Relaxed crystal structures

Ti3RuO8 (Pmmm), relaxed in r2SCAN:
{"group": "Pmmm", "cell": {"a": 6.46, "b": 6.485, "c": 3.002}, "sites": [["Ru", "1a", 0, 0, 0], ["Ti", "1f", 0.5, 0.5, 0], ["Ti", "1d", 0.5, 0, 0.5], ["Ti", "1g", 0, 0.5, 0.5], ["O", "2i", 0.3056, 0, 0], ["O", "2k", 0.1953, 0.5, 0], ["O", "2n", 0, 0.1968, 0.5], ["O", "2p", 0.5, 0.3046, 0.5]]}

CrTi3O8 (Pmmm), relaxed in r2SCAN:
{"group": "Pmmm", "cell": {"a": 6.456, "b": 6.466, "c": 2.935}, "sites": [["Cr", "1a", 0, 0, 0], ["Ti", "1f", 0.5, 0.5, 0], ["Ti", "1d", 0.5, 0, 0.5], ["Ti", "1g", 0, 0.5, 0.5], ["O", "2i", 0.3019, 0, 0], ["O", "2k", 0.1947, 0.5, 0], ["O", "2n", 0, 0.1893, 0.5], ["O", "2p", 0.5, 0.305, 0.5]]}

AlTi15O32 (I-4m2), relaxed in r2SCAN:
{"group": "I-4m2", "cell": {"a": 7.541, "c": 19.082}, "sites": [["Al", "2a", 0, 0, 0], ["Ti", "2b", 0, 0, 0.5], ["Ti", "4f", 0, 0.5, -0.0007], ["Ti", "8i", 0.2462, 0, 0.8772], ["Ti", "8i", 0.2501, 0, 0.3741], ["Ti", "8h", 0.2485, 0.7485, 0.25], ["O", "4e", 0, 0, 0.1008], ["O", "4e", 0, 0, 0.3961], ["O", "4f", 0, 0.5, 0.1014], ["O", "4f", 0, 0.5, 0.8948], ["O", "8i", 0.2467, 0, 0.9826], ["O", "8i", 0.2492, 0, 0.7719], ["O", "8i", 0.2497, 0, 0.479], ["O", "8i", 0.2499, 0, 0.2712], ["O", "16j", 0.2493, 0.2516, 0.1458]]}

ScTi15O32 (I-4m2), relaxed in r2SCAN:
{"group": "I-4m2", "cell": {"a": 7.588, "c": 19.21}, "sites": [["Sc", "2a", 0, 0, 0], ["Ti", "2b", 0, 0, 0.5], ["Ti", "4f", 0, 0.5, 0.0021], ["Ti", "8i", 0.2494, 0, 0.8741], ["Ti", "8i", 0.2508, 0, 0.3754], ["Ti", "8h", 0.2502, 0.7502, 0.25], ["O", "4e", 0, 0, 0.1108], ["O", "4e", 0, 0, 0.3961], ["O", "4f", 0, 0.5, 0.109], ["O", "4f", 0, 0.5, 0.8969], ["O", "8i", 0.2594, 0, 0.9743], ["O", "8i", 0.2498, 0, 0.769], ["O", "8i", 0.2494, 0, 0.4785], ["O", "8i", 0.2511, 0, 0.2709], ["O", "16j", 0.2514, 0.2496, 0.1467]]}

GaTi17O36 (Cmmm), relaxed in r2SCAN:
{"group": "Cmmm", "cell": {"a": 6.493, "b": 19.518, "c": 8.87}, "sites": [["Ga", "2a", 0, 0, 0], ["Ti", "4k", 0, 0, 0.3364], ["Ti", "4i", 0, 0.3295, 0], ["Ti", "8n", 0, 0.3345, 0.3306], ["Ti", "2c", 0.5, 0, 0.5], ["Ti", "4l", 0, 0.5, 0.1635], ["Ti", "4j", 0, 0.1703, 0.5], ["Ti", "8n", 0, 0.1621, 0.1666], ["O", "4g", 0.3058, 0, 0], ["O", "8o", 0.3039, 0, 0.3336], ["O", "8p", 0.3046, 0.3333, 0], ["O", "16r", 0.3041, 0.3331, 0.334], ["O", "8n", 0, 0.0661, 0.1687], ["O", "8n", 0, 0.2685, 0.167], ["O", "8n", 0, 0.3984, 0.1673], ["O", "4j", 0, 0.0651, 0.5], ["O", "4j", 0, 0.2681, 0.5], ["O", "4j", 0, 0.3988, 0.5]]}

AlTi15O32 (Cmmm), relaxed in r2SCAN:
{"group": "Cmmm", "cell": {"a": 12.968, "b": 12.957, "c": 5.898}, "sites": [["Al", "2a", 0, 0, 0], ["Ti", "2b", 0.5, 0, 0], ["Ti", "2c", 0.5, 0, 0.5], ["Ti", "2d", 0, 0, 0.5], ["Ti", "4e", 0.25, 0.25, 0], ["Ti", "4f", 0.25, 0.25, 0.5], ["Ti", "8o", 0.2479, 0, 0.2477], ["Ti", "8n", 0, 0.2452, 0.2496], ["O", "4g", 0.1497, 0, 0], ["O", "4g", 0.3466, 0, 0], ["O", "4h", 0.1511, 0, 0.5], ["O", "4h", 0.3468, 0, 0.5], ["O", "8p", 0.0983, 0.2498, 0], ["O", "8q", 0.0982, 0.249, 0.5], ["O", "8n", 0, 0.0971, 0.2449], ["O", "8n", 0, 0.4017, 0.2496], ["O", "16r", 0.2499, 0.1523, 0.2501]]}

Ti7TaO16 (P-42m), relaxed in r2SCAN:
{"group": "P-42m", "cell": {"a": 5.393, "c": 9.578}, "sites": [["Ta", "1a", 0, 0, 0], ["Ti", "1d", 0.5, 0.5, 0], ["Ti", "2f", 0.5, 0, 0.5], ["Ti", "4n", 0.2538, 0.2538, 0.257], ["O", "2g", 0, 0, 0.2096], ["O", "2h", 0.5, 0.5, 0.2083], ["O", "4m", 0, 0.5, 0.2932], ["O", "4n", 0.2512, 0.2512, 0.0429], ["O", "4n", 0.2506, 0.2506, 0.4591]]}

GaTi15O32 (C2), relaxed in r2SCAN:
{"group": "I2", "cell": {"a": 9.077, "b": 11.037, "c": 9.806, "beta": 89.86}, "sites": [["Ga", "2a", 0, 0.993, 0], ["Ti", "2a", 0, 0.5005, 0], ["Ti", "2b", 0.5, -0.0018, 0], ["Ti", "2b", 0.5, 0.4983, 0], ["Ti", "4c", 0.2472, 0.0751, 0.2493], ["Ti", "4c", 0.7543, 0.0726, 0.2502], ["Ti", "4c", -0.001, 0.3245, 0.2502], ["Ti", "4c", 0.5018, 0.3238, 0.2487], ["Ti", "4c", 0.2475, 0.2478, 0.0019], ["Ti", "4c", 0.2471, 0.7496, 0.0006], ["O", "4c", 0.1386, 0.1044, 0.085], ["O", "4c", 0.6369, 0.1015, 0.0831], ["O", "4c", 0.1356, 0.6033, 0.0838], ["O", "4c", 0.6351, 0.6017, 0.0843], ["O", "4c", 0.113, 0.4719, 0.3337], ["O", "4c", 0.6143, 0.4711, 0.3322], ["O", "4c", 0.115, 0.9709, 0.3348], ["O", "4c", 0.6143, 0.9706, 0.3344], ["O", "4c", 0.3649, 0.2214, 0.1656], ["O", "4c", 0.865, 0.2204, 0.1654], ["O", "4c", 0.3646, 0.7213, 0.1657], ["O", "4c", 0.8641, 0.7213, 0.1657], ["O", "4c", 0.1143, 0.3532, 0.0845], ["O", "4c", 0.6144, 0.3518, 0.0843], ["O", "4c", 0.1159, 0.8526, 0.0853], ["O", "4c", 0.614, 0.8523, 0.0842]]}

GaTi17O36 (I-4m2), relaxed in r2SCAN:
{"group": "I-4m2", "cell": {"a": 11.341, "c": 9.57}, "sites": [["Ga", "2a", 0, 0, 0], ["Ti", "8i", 0.3315, 0, -0.0012], ["Ti", "8g", 0.3336, 0.3336, 0], ["Ti", "2c", 0, 0.5, 0.25], ["Ti", "8i", 0.1653, 0, 0.7511], ["Ti", "8h", 0.3336, 0.8336, 0.25], ["O", "4e", 0, 0, 0.2096], ["O", "8i", 0.3329, 0, 0.208], ["O", "8i", 0.333, 0, 0.7912], ["O", "16j", 0.3328, 0.3331, 0.2078], ["O", "4f", 0, 0.5, 0.0432], ["O", "8i", 0.1687, 0, 0.9575], ["O", "8i", 0.1659, 0, 0.5419], ["O", "16j", 0.3343, 0.1671, 0.0423]]}
